Relaxed structures from a DFT study of the etch step *Al + *NH2 + HF(g) + HF(g) → *Al-F + HF(g) + NH3(g) (HF turning NH2 into NH3, with a second HF as the proton's relay) on AlN(0001), with NH2 on three in four of the top Al atoms and NH3 on the rest

They can include metastable forms, forms that only their symmetry keeps from distorting, and reference structures, such as a clean host or a free molecule. Many lattices were held, and may come from another functional. Learned potentials proposed many of the starting structures, and made any amorphous part.

A slab (48 Al, 1 F, 34 H and 59 N atoms), relaxed in r2SCAN+rVV10 with the first 57 atoms held:
142
Lattice="10.7517 0 0 -5.3759 9.3113 0 0 0 30" pbc="T T F"
H 1.787 0.009 6
H -0.886 1.552 6
H 1.786 3.095 6
H 7.163 3.113 6
H 4.49 4.656 6
H 1.787 6.216 6
H 7.163 6.199 6
H -0.885 7.759 6
H 1.787 9.303 6
N 7.169 0.002 7.022
N 4.48 1.552 7.023
N 9.854 1.552 7.022
N 1.793 3.106 7.022
N 7.169 3.103 7.022
N -0.896 4.656 7.023
N 4.478 4.656 7.022
N -3.583 6.209 7.023
N 1.793 6.206 7.022
N -0.897 7.76 7.023
N 4.48 7.759 7.023
N -3.583 9.31 7.023
Al 3.621 0.063 7.587
Al 0.896 1.552 7.617
Al 6.199 1.552 7.587
Al 3.62 3.041 7.587
Al -1.755 3.167 7.587
Al 0.823 4.656 7.587
Al 6.272 4.656 7.617
Al -1.755 6.144 7.587
Al 3.62 6.271 7.587
Al 0.896 7.76 7.617
Al 6.199 7.759 7.587
Al 3.621 9.248 7.587
N 3.584 0 9.482
N 8.96 0 9.482
N 0.896 1.552 9.482
N 6.272 1.552 9.482
N -1.792 3.104 9.482
N 3.584 3.104 9.482
N 0.896 4.656 9.482
N 6.272 4.656 9.482
N -1.792 6.207 9.482
N 3.584 6.207 9.482
N -4.48 7.759 9.482
N 0.896 7.759 9.482
Al 1.792 0 10.07
Al 7.168 0 10.07
Al -0.896 1.552 10.07
Al 4.48 1.552 10.07
Al 1.792 3.104 10.07
Al 7.168 3.104 10.07
Al -0.896 4.656 10.07
Al 4.48 4.656 10.07
Al -3.584 6.207 10.07
Al 1.792 6.207 10.07
Al -0.896 7.759 10.07
Al 4.48 7.759 10.07
N 1.792 0.007 11.946
N 7.163 0 11.948
N -0.892 1.547 11.95
N 1.786 3.102 11.95
N 1.794 6.213 11.948
N 7.16 6.205 11.946
N -0.89 7.757 11.947
N 4.48 1.555 11.956
N 7.17 3.111 11.95
N -0.895 4.654 11.956
N 4.484 4.651 11.951
N 4.478 7.758 11.957
Al -1.802 6.209 12.546
Al 8.952 0.002 12.564
Al 0.895 1.552 12.582
Al 6.279 1.559 12.562
Al 3.575 3.107 12.566
Al 8.962 3.094 12.564
Al 0.904 4.661 12.56
Al 6.271 4.655 12.584
Al 3.585 6.198 12.565
Al -4.474 7.765 12.557
Al 0.901 7.76 12.574
Al -1.793 9.308 12.551
N 6.278 1.571 14.441
N -1.776 3.092 14.449
N 3.561 3.099 14.45
N 0.902 4.675 14.441
N -1.807 6.211 14.424
N 3.591 6.19 14.448
N -4.473 7.775 14.432
N -1.783 9.301 14.431
N 3.564 9.305 14.444
N 0.896 1.55 14.457
N 6.272 4.657 14.462
N 0.894 7.759 14.452
Al 4.481 1.552 14.973
Al -0.897 4.666 14.957
Al -0.897 7.751 15.007
Al 4.482 7.756 14.969
Al 1.804 0.01 15.076
Al 7.148 0.009 15.088
Al 9.861 1.527 15.085
Al 1.764 3.11 15.08
Al 7.184 3.116 15.08
Al 4.484 4.632 15.085
Al 1.805 6.222 15.079
Al 7.152 6.219 15.075
F -0.962 7.648 16.721
N 1.968 0.117 16.915
N 6.962 0.059 16.914
N 9.898 1.327 16.922
N 4.459 1.462 16.893
N 1.545 3.152 16.919
N 7.319 3.234 16.926
N 4.526 4.443 16.924
N -0.951 4.714 16.895
N 7.003 6.233 16.924
N 1.846 6.394 16.919
N 4.542 7.727 16.894
H 5.207 0.8 17.171
H 3.526 1.1 17.172
H -0.16 4.146 17.233
H -1.855 4.288 17.172
H -0.901 5.668 17.249
H 5.377 7.166 17.172
H 3.662 7.329 17.242
H 4.64 8.705 17.206
H 4.627 2.399 17.274
H 7.138 5.297 17.3
H 1.1 0.267 17.418
H 9.044 1.07 17.399
H 1.825 2.319 17.427
H 7.913 2.581 17.418
H 6.453 3.37 17.436
H 1.814 3.971 17.444
H 3.667 4.201 17.399
H 1.013 6.722 17.394
H -3.107 6.84 17.42
H -2.88 8.702 17.383
H 7.132 0.895 17.453
H -0.321 1.991 17.47
H 5.037 5.118 17.48
H 2.341 5.756 17.525
H 1.79 8.547 17.463

A slab (48 Al, 1 F, 34 H and 59 N atoms), relaxed in r2SCAN+rVV10 with the first 57 atoms held:
142
Lattice="10.7517 0 0 -5.3759 9.3113 0 0 0 30" pbc="T T F"
H 1.787 0.009 6
H -0.886 1.552 6
H 1.786 3.095 6
H 7.163 3.113 6
H 4.49 4.656 6
H 1.787 6.216 6
H 7.163 6.199 6
H -0.885 7.759 6
H 1.787 9.303 6
N 7.169 0.002 7.022
N 4.48 1.552 7.023
N 9.854 1.552 7.022
N 1.793 3.106 7.022
N 7.169 3.103 7.022
N -0.896 4.656 7.023
N 4.478 4.656 7.022
N -3.583 6.209 7.023
N 1.793 6.206 7.022
N -0.897 7.76 7.023
N 4.48 7.759 7.023
N -3.583 9.31 7.023
Al 3.621 0.063 7.587
Al 0.896 1.552 7.617
Al 6.199 1.552 7.587
Al 3.62 3.041 7.587
Al -1.755 3.167 7.587
Al 0.823 4.656 7.587
Al 6.272 4.656 7.617
Al -1.755 6.144 7.587
Al 3.62 6.271 7.587
Al 0.896 7.76 7.617
Al 6.199 7.759 7.587
Al 3.621 9.248 7.587
N 3.584 0 9.482
N 8.96 0 9.482
N 0.896 1.552 9.482
N 6.272 1.552 9.482
N -1.792 3.104 9.482
N 3.584 3.104 9.482
N 0.896 4.656 9.482
N 6.272 4.656 9.482
N -1.792 6.207 9.482
N 3.584 6.207 9.482
N -4.48 7.759 9.482
N 0.896 7.759 9.482
Al 1.792 0 10.07
Al 7.168 0 10.07
Al -0.896 1.552 10.07
Al 4.48 1.552 10.07
Al 1.792 3.104 10.07
Al 7.168 3.104 10.07
Al -0.896 4.656 10.07
Al 4.48 4.656 10.07
Al -3.584 6.207 10.07
Al 1.792 6.207 10.07
Al -0.896 7.759 10.07
Al 4.48 7.759 10.07
N -0.888 1.551 11.948
N 7.164 3.109 11.947
N 7.163 6.204 11.948
N -0.892 7.759 11.945
N 1.791 9.307 11.944
N 1.793 0.006 11.951
N 4.479 1.552 11.957
N 1.789 3.101 11.951
N -0.897 4.654 11.953
N 4.483 4.654 11.95
N 1.791 6.21 11.951
N 4.482 7.76 11.955
Al 8.957 0.005 12.558
Al 0.898 1.553 12.587
Al 6.278 1.551 12.557
Al 3.579 3.107 12.566
Al 8.956 3.097 12.555
Al 0.896 4.654 12.557
Al 6.27 4.656 12.583
Al -1.797 6.211 12.556
Al 3.587 6.203 12.556
Al -4.471 7.764 12.562
Al 0.894 7.763 12.569
Al -1.792 9.304 12.564
N 8.957 0.003 14.435
N 6.282 1.545 14.431
N 3.575 3.105 14.449
N 8.955 3.094 14.43
N 0.891 4.665 14.443
N -1.799 6.212 14.43
N 3.585 6.206 14.442
N -4.471 7.771 14.442
N 0.895 7.757 14.444
N -1.783 9.3 14.447
N 0.901 1.557 14.467
N 6.266 4.655 14.46
Al 4.49 1.552 14.975
Al -0.913 4.653 14.972
Al 1.793 6.214 15.007
Al 4.484 7.765 14.976
Al 1.805 0.013 15.082
Al 9.856 1.548 15.072
Al 1.781 3.113 15.088
Al 7.167 3.102 15.069
Al 4.479 4.649 15.089
Al 7.161 6.207 15.072
Al -0.893 7.751 15.077
Al 1.792 9.303 15.077
F 1.792 6.214 16.728
N 7.149 0.012 16.93
N 1.93 0.132 16.932
N 9.898 1.466 16.93
N 4.504 1.567 16.908
N 7.216 3.137 16.928
N 1.63 3.251 16.926
N -1 4.629 16.905
N 4.518 4.576 16.939
N 7.086 6.256 16.93
N -0.875 7.625 16.927
N 4.562 7.785 16.915
H 3.628 1.1 17.215
H 5.343 1.063 17.239
H -0.064 2.034 17.244
H 4.529 2.551 17.224
H -1.869 4.113 17.168
H 5.443 7.3 17.192
H 4.585 8.781 17.211
H 7.206 2.201 17.327
H 6.363 3.561 17.29
H -0.177 4.133 17.268
H 1.828 4.166 17.314
H -1.043 5.59 17.266
H -2.836 6.73 17.288
H 0.011 7.334 17.323
H 3.763 7.319 17.339
H 8.015 0.286 17.382
H 1.101 0.533 17.362
H 9.102 1.889 17.396
H 3.628 4.684 17.408
H 5.159 5.223 17.386
H 7.134 5.334 17.355
H 1.493 8.457 17.371
H -3.306 8.564 17.417
H 2.054 2.555 17.527
H -1.221 8.377 17.507
